Relaxed point defects in Ge3Si (P-4m2)

Each is one defect in a periodic cell, named by the atoms that it adds and removes. Nearby atoms may have rearranged, and its site needn't be the most stable one. Unless it was free, the lattice is the bulk crystal's, which may come from another functional.

Ga in place of one Ge atom (GaGe71Si24, charge -1), relaxed in r2SCAN:
96
Lattice="7.9324 0 -11.2091 3.9662 11.8987 -5.6045 7.9324 3.9662 11.2091" pbc="T T T"
Si 9.931 9.898 -14.01
Ge 13.878 11.896 -12.655
Ge 9.908 7.926 -12.637
Ge 9.917 11.899 -12.648
Ge 7.931 3.957 -11.189
Ge 7.934 7.931 -11.204
Ge 11.898 7.931 -11.212
Ge 11.901 11.9 -11.216
Ge 7.932 1.96 -9.786
Ge 7.93 5.955 -9.774
Ge 11.898 5.953 -9.774
Ge 7.931 9.92 -9.778
Ge 11.9 9.923 -9.776
Ge 15.864 13.88 -9.779
Si 5.966 1.99 -8.41
Si 9.899 1.992 -8.408
Si 9.915 5.948 -8.407
Si 5.95 5.952 -8.403
Si 5.961 9.931 -8.404
Si 9.915 9.913 -8.411
Si 13.884 9.913 -8.409
Si 13.882 13.878 -8.408
Ge 5.945 3.969 -7.034
Ge 9.924 3.97 -7.029
Ge 5.941 7.944 -7.034
Ge 9.911 7.937 -7.035
Ge 13.884 7.935 -7.033
Ge 5.925 11.903 -7.025
Ge 9.92 11.9 -7.033
Ge 13.888 11.899 -7.032
Ge 3.972 0 -5.608
Ge 3.97 3.968 -5.605
Ge 7.933 3.969 -5.606
Ge 11.901 3.972 -5.597
Ge 3.968 7.945 -5.583
Ge 7.927 7.939 -5.605
Ge 11.895 7.938 -5.609
Ge 7.926 11.9 -5.628
Ge 11.903 11.901 -5.609
Ge 15.874 11.904 -5.606
Ge 3.968 1.991 -4.177
Ge 7.933 1.988 -4.17
Ge 3.963 5.954 -4.173
Ge 7.932 5.958 -4.169
Ge 11.899 5.966 -4.169
Ge 3.964 9.948 -4.176
Ge 7.922 9.932 -4.17
Ge 11.901 9.924 -4.168
Ge 15.868 9.923 -4.17
Ge 11.899 13.888 -4.166
Ge 15.876 13.895 -4.17
Si 1.996 1.965 -2.804
Si 5.95 1.98 -2.805
Si 1.985 5.938 -2.799
Si 5.947 5.944 -2.803
Si 9.915 5.948 -2.801
Si 13.871 5.932 -2.8
Si 5.933 9.896 -2.805
Si 9.91 9.913 -2.809
Si 13.885 9.907 -2.8
Si 9.909 13.876 -2.806
Si 13.889 13.878 -2.806
Ge 1.972 3.957 -1.429
Ge 5.941 3.966 -1.427
Ge 9.909 3.966 -1.425
Ge 13.905 3.967 -1.422
Ge 5.957 7.929 -1.424
Ge 9.918 7.937 -1.427
Ge 13.89 7.925 -1.429
Ge 9.916 11.898 -1.429
Ge 13.883 11.899 -1.429
Ge 3.957 3.961 0.001
Ge 7.925 3.966 -0.001
Ge 11.906 3.965 -0.023
Ge 7.937 7.927 0.006
Ge 11.904 7.929 0.001
Ge 7.923 11.897 -0.012
Ge 11.9 11.905 0.004
Ge 3.955 1.98 1.436
Ge 11.909 5.946 1.434
Ge 7.936 5.951 1.442
Ge 7.936 9.922 1.434
Ge 11.9 9.921 1.436
Ge 11.899 13.89 1.448
Si 5.949 5.945 2.804
Si 9.925 5.943 2.8
Si 9.917 9.919 2.806
Si 9.902 13.893 2.802
Ge 5.951 3.965 4.176
Ge 9.917 3.966 4.176
Ge 9.917 7.933 4.174
Ge 9.928 11.909 4.176
Ge 7.934 3.965 5.607
Ge 7.935 7.928 5.609
Ga 11.898 15.862 5.601
Ge 7.932 5.952 7.05

One interstitial H atom (Ge36HSi12, charge +1), loosely relaxed in r2SCAN:
49
Lattice="-3.9662 -7.9324 -5.6045 3.9662 -7.9324 5.6045 -7.9324 3.9662 5.6045" pbc="T T T"
H -2.831 -5.987 -3.701
Si -6.015 -5.95 -2.783
Ge -2.029 -11.882 -1.517
Ge -5.938 -7.946 -1.455
Ge -5.942 -3.951 -1.454
Ge -1.964 -7.977 -1.419
Ge -1.97 -3.926 -1.42
Ge -7.918 -7.933 -0.008
Ge -3.965 -7.926 -0.009
Ge -7.924 -3.971 -0.004
Ge -3.966 -3.971 -0.005
Ge -0.359 -13.886 1.132
Ge -3.965 -9.915 1.403
Ge -0.014 -9.925 1.406
Ge -7.905 -5.953 1.411
Ge -3.958 -5.951 1.416
Ge -0.007 -5.954 1.405
Ge -7.81 -1.98 1.4
Ge -3.922 -1.982 1.404
Ge 0.005 -1.977 1.401
Si -9.907 -5.931 2.747
Si -5.947 -9.914 2.775
Si -1.992 -9.911 2.782
Si -5.934 -5.949 2.796
Si -1.979 -5.95 2.788
Si -5.87 -1.982 2.803
Si -1.959 -1.988 2.785
Si -9.621 -1.984 2.963
Ge -5.932 -11.887 4.141
Ge 1.932 -7.951 4.086
Ge -5.932 -7.945 4.143
Ge -1.984 -7.932 4.146
Ge -1.979 -3.969 4.146
Ge -5.927 -3.969 4.154
Ge -5.927 0.002 4.155
Ge -7.97 -7.866 5.495
Ge -3.96 -7.926 5.598
Ge -0.005 -7.935 5.585
Ge -7.905 -3.975 5.6
Ge -3.954 -3.967 5.592
Ge -0.004 -3.959 5.582
Ge -7.907 0 5.601
Ge -3.963 -5.945 7.014
Ge -0.034 -5.946 7.001
Ge -3.963 -1.985 7.009
Si -5.96 -5.971 8.355
Si -1.995 -5.95 8.399
Si -5.956 -1.983 8.363
Ge -4.007 -4.039 11.095

One interstitial H atom (Ge36HSi12, charge -1), loosely relaxed in r2SCAN:
49
Lattice="-3.9662 -7.9324 -5.6045 3.9662 -7.9324 5.6045 -7.9324 3.9662 5.6045" pbc="T T T"
Si -5.944 -5.955 -2.808
Si -2 -5.936 -2.798
Ge -1.986 -11.709 -1.569
Ge -5.935 -3.964 -1.453
Ge -1.994 -3.943 -1.455
Ge -5.935 -7.945 -1.444
Ge -1.993 -7.867 -1.363
Ge -3.915 -11.911 -0.027
Ge -0.051 -11.912 -0.042
Ge -3.978 -7.945 0.045
Ge 0.002 -7.935 0.031
Ge -7.907 -3.984 -0.004
Ge -3.965 -3.973 0.005
Ge -0.022 -3.999 -0.003
Ge -0.02 -0.02 -0.002
Ge -0.004 -13.888 1.406
Ge -3.965 -9.95 1.436
Ge 0.013 -9.943 1.41
Ge -7.855 -5.983 1.397
Ge -3.961 -5.951 1.449
Ge 0.02 -5.955 1.446
Ge -7.941 -2.006 1.441
Ge -3.979 -1.995 1.438
Ge -0.073 -2.023 1.393
H -9.903 -4.264 1.627
Si -9.917 -5.553 2.533
Si -5.942 -9.937 2.813
Si -1.967 -9.919 2.793
Si 1.972 -9.886 2.815
Si -5.929 -5.965 2.828
Si -1.972 -5.951 2.815
Si 1.989 -5.877 2.839
Si -5.96 -1.992 2.815
Si -2 -2.009 2.813
Ge 1.98 -7.887 4.148
Ge -5.946 -11.916 4.182
Ge -5.949 -7.953 4.184
Ge -1.98 -7.943 4.17
Ge -5.953 -3.976 4.181
Ge -1.979 -3.978 4.193
Ge -5.948 -0.011 4.18
Ge -3.964 -7.958 5.622
Ge 0.005 -7.942 5.609
Ge -3.969 -3.989 5.625
Ge -3.946 -0.04 5.606
Ge -3.972 -5.973 7.046
Ge -0.002 -5.955 7.028
Ge -3.968 -2.007 7.05
Si -1.98 -5.96 8.413

One interstitial H atom (Ge72HSi24, atomic moments summing to 0.5 μB), relaxed in r2SCAN:
97
Lattice="7.9324 0 -11.2091 3.9662 11.8987 -5.6045 7.9324 3.9662 11.2091" pbc="T T T"
Ge 9.919 11.892 -12.652
Ge 9.916 7.931 -12.637
Ge 13.928 11.842 -12.574
Ge 11.899 7.933 -11.211
Ge 11.899 11.908 -11.212
Ge 7.524 2.007 -10.061
Ge 7.924 5.959 -9.764
Ge 11.889 5.958 -9.769
Ge 7.93 9.925 -9.778
Ge 11.894 9.924 -9.777
Ge 15.855 13.872 -9.785
H 8.958 1.978 -9.083
Si 9.913 5.939 -8.41
Si 5.949 9.912 -8.405
Si 9.912 9.911 -8.408
Si 13.877 9.908 -8.404
Si 13.88 13.873 -8.409
Si 10.258 1.964 -8.168
Ge 5.95 3.967 -7.043
Ge 9.958 4.008 -6.973
Ge 5.947 7.935 -7.03
Ge 9.914 7.929 -7.039
Ge 13.872 7.932 -7.032
Ge 5.948 11.908 -7.035
Ge 9.906 11.907 -7.041
Ge 13.883 11.897 -7.036
Ge 3.971 0.006 -5.61
Ge 3.969 3.954 -5.609
Ge 7.932 3.956 -5.608
Ge 11.932 3.982 -5.57
Ge 3.965 7.933 -5.601
Ge 7.934 7.93 -5.611
Ge 11.892 7.935 -5.605
Ge 7.93 11.898 -5.601
Ge 11.892 11.909 -5.625
Ge 15.868 11.896 -5.606
Ge 3.968 1.989 -4.168
Ge 7.928 1.988 -4.162
Ge 3.965 5.949 -4.172
Ge 7.928 5.951 -4.174
Ge 3.968 9.923 -4.16
Ge 7.935 9.918 -4.171
Ge 11.88 9.942 -4.194
Ge 15.861 9.921 -4.168
Ge 11.939 13.889 -4.173
Ge 15.875 13.884 -4.173
Ge 11.908 5.971 -4.148
Si 5.94 1.98 -2.804
Si 1.983 5.944 -2.802
Si 5.948 5.942 -2.801
Si 9.911 5.944 -2.803
Si 13.885 5.955 -2.794
Si 5.958 9.909 -2.806
Si 9.916 9.913 -2.807
Si 13.852 9.943 -2.841
Si 9.982 13.875 -2.794
Si 13.905 13.877 -2.802
Si 17.85 13.87 -2.809
Ge 13.844 3.943 -1.468
Ge 13.834 7.976 -1.476
Ge 1.981 3.957 -1.434
Ge 5.94 3.964 -1.428
Ge 9.904 3.964 -1.434
Ge 5.946 7.933 -1.431
Ge 9.901 7.935 -1.433
Ge 9.925 11.893 -1.427
Ge 13.884 11.903 -1.433
Ge 15.815 8.004 -0.078
Ge 3.958 3.97 0.008
Ge 7.925 3.969 0
Ge 11.884 3.961 -0.006
Ge 7.924 7.931 0.002
Ge 11.881 7.938 -0.004
Ge 7.968 11.855 0.036
Ge 11.906 11.897 0
Ge 15.865 11.897 -0.004
Ge 4.07 1.986 1.435
Ge 7.899 5.958 1.434
Ge 11.814 5.953 1.425
Ge 11.892 9.92 1.438
Ge 11.896 13.887 1.436
Ge 7.947 9.894 1.473
Si 5.932 5.946 2.804
Si 9.861 5.944 2.805
Si 13.766 5.945 2.799
Si 9.924 9.895 2.821
Si 13.874 9.915 2.802
Si 9.897 13.856 2.78
Ge 5.956 3.968 4.175
Ge 9.917 3.965 4.174
Ge 9.913 7.925 4.186
Ge 9.916 11.894 4.177
Ge 11.856 15.809 5.539
Ge 7.936 3.966 5.606
Ge 7.925 7.934 5.605
Ge 7.929 5.957 7.041
Si 9.915 5.944 8.399

One interstitial Li atom (Ge72LiSi24, charge +1), relaxed in r2SCAN:
97
Lattice="7.9324 0 -11.2091 3.9662 11.8987 -5.6045 7.9324 3.9662 11.2091" pbc="T T T"
Ge 9.917 7.947 -12.634
Ge 9.915 11.886 -12.629
Ge 13.883 11.887 -12.634
Ge 11.905 7.937 -11.216
Ge 11.9 11.9 -11.207
Ge 7.932 5.967 -9.766
Ge 11.894 5.969 -9.764
Ge 7.943 9.919 -9.78
Ge 11.9 9.92 -9.773
Ge 15.863 13.887 -9.769
Ge 7.868 1.989 -9.727
Si 9.916 1.982 -8.379
Si 9.913 5.951 -8.405
Si 9.919 9.908 -8.405
Si 13.882 9.911 -8.41
Si 13.882 13.877 -8.404
Ge 5.952 11.839 -7.082
Ge 5.947 3.977 -7.024
Ge 9.915 3.981 -7.028
Ge 5.948 7.92 -7.026
Ge 9.922 7.933 -7.031
Ge 13.88 7.933 -7.039
Ge 9.927 11.902 -7.045
Ge 13.879 11.896 -7.04
Ge 7.932 3.963 -5.602
Ge 11.897 3.963 -5.599
Ge 7.938 7.927 -5.61
Ge 11.904 7.93 -5.607
Ge 7.955 11.876 -5.605
Ge 11.902 11.892 -5.607
Ge 15.858 11.899 -5.611
Ge 19.809 15.848 -5.61
Ge 3.976 1.988 -4.176
Ge 7.938 1.988 -4.168
Ge 3.974 5.955 -4.175
Ge 7.932 5.953 -4.169
Ge 11.89 5.955 -4.172
Ge 3.971 9.913 -4.163
Ge 7.931 9.905 -4.161
Ge 11.901 9.915 -4.172
Ge 15.848 9.92 -4.181
Ge 11.91 13.886 -4.182
Ge 15.861 13.883 -4.173
Si 5.954 1.98 -2.808
Si 5.951 5.947 -2.802
Si 9.913 5.945 -2.802
Si 13.874 5.945 -2.81
Si 5.951 9.906 -2.799
Si 9.921 9.908 -2.807
Si 13.878 9.916 -2.801
Si 17.842 9.959 -2.836
Si 9.966 13.878 -2.767
Si 13.882 13.878 -2.805
Si 17.843 13.881 -2.81
Ge 1.982 4.023 -1.475
Ge 5.961 3.963 -1.438
Ge 9.915 3.966 -1.433
Ge 13.867 3.968 -1.443
Ge 5.958 7.929 -1.427
Ge 9.915 7.931 -1.433
Ge 13.866 7.929 -1.442
Ge 9.914 11.884 -1.425
Ge 13.876 11.901 -1.433
Li 1.976 1.975 0.026
Ge 3.986 3.989 0
Ge 7.936 3.974 0.002
Ge 11.895 3.961 -0.002
Ge 7.939 7.934 0
Ge 11.894 7.94 0
Ge 15.841 7.954 -0.003
Ge 7.934 11.902 0.003
Ge 11.898 11.896 -0.002
Ge 15.859 11.9 -0.009
Ge 7.931 5.959 1.436
Ge 11.886 5.955 1.423
Ge 7.93 9.92 1.433
Ge 11.893 9.924 1.436
Ge 11.885 13.889 1.424
Ge 4.03 1.988 1.478
Si 5.951 5.948 2.799
Si 9.912 5.945 2.798
Si 13.831 5.945 2.838
Si 9.91 9.912 2.799
Si 13.874 9.91 2.799
Si 13.879 13.829 2.767
Si 9.914 13.871 2.803
Ge 5.945 3.98 4.183
Ge 9.915 3.966 4.167
Ge 9.911 7.932 4.166
Ge 9.908 11.894 4.173
Ge 7.937 3.97 5.598
Ge 11.892 3.964 5.601
Ge 7.932 7.933 5.595
Ge 11.889 7.935 5.599
Ge 11.891 11.899 5.598
Ge 7.919 5.957 7.032
Si 9.913 5.945 8.38

One interstitial Zn atom (Ge72Si24Zn, charge +2), relaxed in r2SCAN:
97
Lattice="7.9324 0 -11.2091 3.9662 11.8987 -5.6045 7.9324 3.9662 11.2091" pbc="T T T"
Ge 9.92 7.92 -12.64
Ge 9.908 11.859 -12.609
Ge 13.881 11.897 -12.619
Ge 11.908 7.95 -11.229
Ge 11.894 11.903 -11.197
Ge 7.929 5.977 -9.771
Ge 11.912 5.988 -9.776
Ge 7.938 9.914 -9.781
Ge 11.912 9.921 -9.776
Ge 15.852 13.89 -9.782
Ge 7.801 2.062 -9.729
Si 9.921 5.991 -8.431
Si 9.923 9.908 -8.427
Si 13.884 9.91 -8.405
Si 13.883 13.878 -8.404
Si 9.915 2.044 -8.297
Ge 5.955 11.835 -7.173
Ge 10.013 11.928 -7.112
Ge 5.947 3.972 -7.022
Ge 9.923 4.071 -7
Ge 5.944 7.887 -7.011
Ge 13.884 7.935 -7.035
Ge 9.919 7.954 -7.034
Ge 13.898 11.897 -7.039
Ge 8.072 11.834 -5.65
Ge 7.929 3.98 -5.6
Ge 11.916 3.979 -5.593
Ge 7.939 7.918 -5.612
Ge 11.901 7.943 -5.616
Ge 11.928 11.904 -5.601
Ge 15.87 11.894 -5.603
Ge 19.699 15.796 -5.648
Ge 3.976 1.997 -4.191
Ge 7.948 2.001 -4.178
Ge 3.959 5.945 -4.154
Ge 7.937 5.961 -4.157
Ge 11.889 5.977 -4.176
Ge 3.956 9.886 -4.158
Ge 7.949 9.893 -4.16
Ge 11.9 9.922 -4.176
Ge 15.864 9.917 -4.169
Ge 11.921 13.896 -4.178
Ge 15.868 13.879 -4.173
Si 5.957 2.022 -2.833
Si 9.919 5.946 -2.798
Si 5.949 5.963 -2.807
Si 13.88 5.982 -2.831
Si 5.953 9.932 -2.815
Si 9.932 9.9 -2.797
Si 13.88 9.924 -2.812
Si 13.893 13.883 -2.803
Si 17.838 13.864 -2.799
Si 10.002 13.86 -2.73
Ge 13.79 3.987 -1.509
Ge 1.98 3.948 -1.422
Ge 5.963 3.987 -1.437
Ge 9.907 3.966 -1.433
Ge 5.958 7.948 -1.437
Ge 9.917 7.926 -1.424
Ge 13.863 7.949 -1.44
Ge 9.918 11.867 -1.406
Ge 13.88 11.905 -1.438
Ge 3.981 4.013 -0.015
Ge 7.932 3.98 0.002
Ge 11.877 3.962 0.007
Ge 7.934 7.943 -0.004
Ge 11.898 7.938 0.005
Ge 15.845 7.969 -0.014
Ge 7.935 11.895 0.01
Ge 11.909 11.881 0.001
Ge 15.863 11.9 -0.017
Ge 15.847 15.86 0.006
Zn 1.985 1.037 0.66
Ge 7.929 5.966 1.431
Ge 11.873 5.956 1.43
Ge 7.929 9.918 1.441
Ge 11.898 9.917 1.444
Ge 11.881 13.877 1.419
Ge 4.093 2.071 1.477
Si 5.956 5.954 2.799
Si 9.901 5.952 2.804
Si 9.914 9.917 2.798
Si 13.881 9.894 2.796
Si 13.874 13.768 2.76
Si 9.905 13.861 2.786
Si 13.793 5.918 2.876
Ge 5.959 3.986 4.184
Ge 9.915 3.971 4.168
Ge 9.914 7.941 4.167
Ge 9.91 11.897 4.174
Ge 7.946 3.967 5.606
Ge 7.936 7.944 5.593
Ge 11.889 7.945 5.596
Ge 11.884 11.875 5.605
Ge 7.929 5.965 7.02
Si 9.919 5.957 8.369
Si 9.908 9.901 8.41

One interstitial Zn atom (Ge72Si24Zn), relaxed in r2SCAN:
97
Lattice="7.9324 0 -11.2091 3.9662 11.8987 -5.6045 7.9324 3.9662 11.2091" pbc="T T T"
Si 9.911 9.909 -14.002
Ge 9.918 7.928 -12.636
Ge 9.922 11.9 -12.633
Ge 13.88 11.894 -12.586
Ge 7.935 7.935 -11.214
Ge 11.896 7.919 -11.205
Ge 7.935 11.896 -11.213
Ge 11.887 11.898 -11.177
Ge 7.902 2.026 -9.781
Ge 7.938 5.964 -9.779
Ge 11.896 5.964 -9.762
Ge 7.942 9.921 -9.782
Ge 11.911 9.902 -9.778
Ge 15.868 13.891 -9.782
Si 9.917 2.006 -8.384
Si 5.957 5.944 -8.413
Si 9.92 5.959 -8.417
Si 9.933 9.892 -8.442
Si 13.893 9.908 -8.412
Ge 5.962 11.901 -7.066
Ge 10.019 11.905 -7.123
Ge 5.952 3.973 -7.031
Ge 9.924 4.006 -7.018
Ge 5.953 7.93 -7.04
Ge 9.921 7.946 -7.047
Ge 13.892 7.935 -7.035
Ge 13.909 11.9 -7.045
Ge 8.057 11.901 -5.675
Ge 3.973 3.965 -5.606
Ge 7.937 3.972 -5.605
Ge 11.914 3.977 -5.601
Ge 7.94 7.914 -5.619
Ge 11.899 7.941 -5.622
Ge 11.938 11.899 -5.614
Ge 15.884 11.897 -5.613
Ge 3.977 1.99 -4.18
Ge 7.946 2.011 -4.173
Ge 3.972 5.948 -4.168
Ge 7.929 5.953 -4.166
Ge 11.892 5.973 -4.183
Ge 3.947 9.887 -4.176
Ge 7.973 9.887 -4.177
Ge 11.913 9.925 -4.183
Ge 15.876 9.92 -4.176
Zn 5.98 11.894 -4.227
Ge 11.916 13.885 -4.175
Ge 15.872 13.888 -4.178
Si 5.968 2.007 -2.837
Si 9.925 1.987 -2.804
Si 1.988 5.946 -2.805
Si 5.954 5.929 -2.812
Si 9.917 5.949 -2.806
Si 13.872 5.97 -2.835
Si 5.958 9.869 -2.777
Si 9.943 9.909 -2.796
Si 13.89 9.921 -2.821
Si 9.943 13.882 -2.796
Si 13.895 13.879 -2.811
Ge 13.806 3.979 -1.501
Ge 1.989 3.97 -1.429
Ge 5.956 3.968 -1.44
Ge 9.907 3.972 -1.431
Ge 5.955 7.881 -1.395
Ge 9.926 7.929 -1.426
Ge 13.877 7.946 -1.446
Ge 9.922 11.9 -1.428
Ge 13.887 11.901 -1.44
Ge 15.78 3.968 -0.057
Ge 3.978 3.991 -0.008
Ge 7.93 3.968 -0.003
Ge 11.881 3.967 -0.003
Ge 7.948 7.917 0.009
Ge 11.908 7.931 0.003
Ge 15.858 7.956 -0.02
Ge 7.951 11.89 0.018
Ge 11.908 11.896 -0.006
Ge 4.004 2.027 1.433
Ge 7.939 5.95 1.441
Ge 11.9 5.951 1.437
Ge 7.947 9.907 1.438
Ge 11.907 9.921 1.433
Ge 11.901 13.884 1.427
Si 9.921 5.939 2.799
Si 5.954 5.95 2.801
Si 13.868 5.951 2.812
Si 9.926 9.904 2.795
Si 9.912 13.868 2.777
Si 13.887 13.87 2.789
Ge 5.961 3.972 4.176
Ge 9.923 3.966 4.169
Ge 9.927 7.93 4.169
Ge 9.922 11.898 4.158
Ge 7.943 3.966 5.603
Ge 7.944 7.935 5.597
Ge 11.902 11.879 5.59
Ge 7.935 5.959 7.032
Si 9.924 5.959 8.392

One interstitial Zn atom (Ge72Si24Zn, charge +1, atomic moments summing to 0.5 μB), relaxed in r2SCAN:
97
Lattice="7.9324 0 -11.2091 3.9662 11.8987 -5.6045 7.9324 3.9662 11.2091" pbc="T T T"
Ge 9.915 7.929 -12.643
Ge 9.914 11.898 -12.633
Ge 13.883 11.897 -12.589
Ge 11.889 7.924 -11.207
Ge 11.88 11.898 -11.188
Ge 7.898 2.022 -9.778
Ge 7.932 5.961 -9.773
Ge 11.908 5.957 -9.768
Ge 7.939 9.921 -9.787
Ge 11.914 9.908 -9.776
Ge 15.863 13.89 -9.776
Si 9.916 2.032 -8.369
Si 9.921 5.963 -8.424
Si 9.926 9.887 -8.438
Si 13.892 9.908 -8.408
Si 13.887 13.875 -8.406
Ge 5.956 11.895 -7.083
Ge 10.019 11.898 -7.118
Ge 5.948 3.969 -7.039
Ge 9.917 4.028 -7.002
Ge 5.957 7.92 -7.044
Ge 9.93 7.937 -7.039
Ge 13.892 7.932 -7.037
Ge 13.9 11.894 -7.041
Ge 8.047 11.898 -5.681
Ge 7.921 3.971 -5.603
Ge 11.915 3.97 -5.6
Ge 7.939 7.905 -5.625
Ge 11.908 7.932 -5.615
Ge 11.932 11.896 -5.604
Ge 15.873 11.891 -5.61
Ge 3.968 1.985 -4.181
Ge 7.944 2.001 -4.169
Ge 3.966 5.945 -4.17
Ge 7.934 5.95 -4.161
Ge 11.895 5.962 -4.177
Ge 3.94 9.88 -4.179
Ge 7.974 9.883 -4.176
Ge 11.911 9.915 -4.18
Ge 15.862 9.917 -4.174
Zn 5.977 11.894 -4.229
Ge 11.91 13.889 -4.178
Ge 15.863 13.878 -4.178
Si 5.956 2.003 -2.83
Si 5.948 5.922 -2.813
Si 9.92 5.943 -2.805
Si 13.88 5.967 -2.827
Si 5.952 9.855 -2.764
Si 9.945 9.913 -2.789
Si 13.885 9.915 -2.806
Si 9.946 13.877 -2.788
Si 13.886 13.876 -2.807
Si 17.834 13.881 -2.794
Ge 13.796 3.966 -1.504
Ge 1.985 3.976 -1.438
Ge 5.962 3.961 -1.428
Ge 9.912 3.965 -1.436
Ge 5.956 7.867 -1.391
Ge 9.922 7.926 -1.433
Ge 13.877 7.937 -1.436
Ge 9.927 11.899 -1.423
Ge 13.888 11.9 -1.437
Ge 15.774 3.966 -0.062
Ge 3.968 3.987 -0.017
Ge 7.94 3.971 0
Ge 11.88 3.963 0.005
Ge 7.953 7.927 0.009
Ge 11.901 7.936 -0.003
Ge 15.866 7.956 -0.02
Ge 7.958 11.894 0.015
Ge 11.913 11.896 -0.002
Ge 15.866 11.896 -0.006
Ge 4.008 2.022 1.435
Ge 7.943 5.953 1.438
Ge 11.893 5.956 1.428
Ge 7.942 9.913 1.442
Ge 11.897 9.92 1.432
Ge 11.903 13.89 1.423
Si 5.96 5.95 2.799
Si 9.921 5.941 2.803
Si 13.857 5.942 2.813
Si 9.923 9.905 2.803
Si 13.879 9.905 2.791
Si 9.918 13.855 2.778
Si 13.887 13.853 2.785
Ge 5.954 3.974 4.171
Ge 9.918 3.963 4.167
Ge 9.92 7.927 4.172
Ge 9.914 11.893 4.168
Ge 7.938 3.966 5.593
Ge 11.895 3.965 5.596
Ge 7.94 7.933 5.6
Ge 11.901 7.929 5.598
Ge 11.905 11.871 5.582
Ge 7.934 5.952 7.028
Si 9.917 5.966 8.392
Si 9.912 9.915 8.396

One interstitial B atom (BGe36Si12, charge -1), loosely relaxed in r2SCAN:
49
Lattice="-3.9662 -7.9324 -5.6045 3.9662 -7.9324 5.6045 -7.9324 3.9662 5.6045" pbc="T T T"
B -3.598 -8.719 -3.647
Si -5.915 -5.954 -2.88
Si -2.064 -5.888 -2.809
Ge -5.105 -8.117 -2.184
Ge -2.055 -11.688 -1.485
Ge -5.962 -4.024 -1.433
Ge -2.025 -3.959 -1.426
Ge -1.868 -7.787 -1.297
Ge -7.609 -7.927 -0.111
Ge -3.946 -7.946 -0.023
Ge -7.918 -3.961 0.04
Ge -3.993 -3.999 0.012
Ge 0.066 -7.842 0.129
Ge -11.724 -3.786 0.152
Ge -0.017 -13.594 1.338
Ge -4.014 -9.898 1.444
Ge -7.969 -5.978 1.407
Ge -4.023 -5.969 1.43
Ge -0.535 -2.494 1.448
Ge -4.149 -2.025 1.418
Ge -0.002 -9.821 1.506
Ge -8.002 -1.965 1.463
Ge 0.007 -5.918 1.571
Si -5.983 -9.876 2.827
Si -2.024 -9.949 2.827
Si -2.053 -5.991 2.847
Si -5.994 -5.89 2.81
Si -9.925 -5.636 2.768
Si 1.967 -9.861 2.92
Si 2.008 -5.86 2.933
Si -2.331 -2.213 2.94
Si -6.04 -1.945 2.86
Ge -5.907 -11.853 4.174
Ge -2.007 -7.975 4.207
Ge -5.948 -7.863 4.157
Ge -5.946 -3.935 4.228
Ge -5.801 0.023 4.234
Ge 2.076 -7.881 4.317
Ge -2.115 -4.107 4.343
Ge -7.957 -7.682 5.536
Ge -7.897 -0.184 5.493
Ge -0.004 -7.94 5.639
Ge -0.03 -3.952 5.629
Ge -4.001 -7.91 5.652
Ge -4.049 -3.972 5.78
Ge -4.01 -5.972 7.146
Ge -0.022 -5.949 7.051
Ge -4.008 -1.893 7.064
Si -1.988 -5.937 8.462

One interstitial B atom (BGe36Si12, charge -3), loosely relaxed in r2SCAN:
49
Lattice="-3.9662 -7.9324 -5.6045 3.9662 -7.9324 5.6045 -7.9324 3.9662 5.6045" pbc="T T T"
Ge -3.654 -8.015 -4.991
B -2.44 -8.048 -2.982
Si -5.937 -5.938 -2.823
Ge -1.99 -4.056 -1.681
Ge -5.85 -7.995 -1.551
Ge -2.01 -11.715 -1.501
Ge -5.918 -3.984 -1.442
Ge -2.19 -7.346 -1.027
Ge -3.884 -4.046 -0.072
Ge -0.097 -7.893 0.031
Ge -7.896 -3.98 -0.034
Ge -4.115 -8.002 0.202
Ge -0.079 -13.69 1.331
Ge -7.921 -6.028 1.314
Ge -0.098 -2.367 1.292
Ge -7.91 -1.951 1.328
Ge -3.938 -2.036 1.346
Ge 0.004 -9.855 1.438
Ge 0.034 -5.938 1.442
Ge -4.05 -10.008 1.546
Ge -4.047 -5.936 1.482
Si -9.99 -5.972 2.514
Si -9.957 -2.108 2.545
Si -1.965 -2.082 2.745
Si -5.938 -1.994 2.714
Si -1.988 -9.929 2.809
Si -6.025 -5.909 2.808
Si -1.984 -5.934 2.768
Si -6.029 -9.959 2.898
Si 1.976 -9.81 2.855
Si 1.982 -5.873 2.888
Ge -5.96 -7.898 4.148
Ge -1.932 -7.909 4.122
Ge -5.919 -0.032 4.09
Ge -2.039 -3.985 4.189
Ge -6.057 -3.931 4.161
Ge -6.03 -11.922 4.288
Ge 2.239 -7.872 4.284
Ge -7.995 -0.211 5.383
Ge 0.089 -7.941 5.547
Ge -7.978 -7.773 5.538
Ge -3.886 -0.061 5.489
Ge -3.929 -7.892 5.553
Ge -4.044 -3.964 5.617
Ge -0.01 -3.97 5.61
Ge -0.011 -5.978 7.022
Ge -4.006 -5.945 7.038
Ge -3.999 -1.967 7.043
Si -2.006 -5.926 8.415
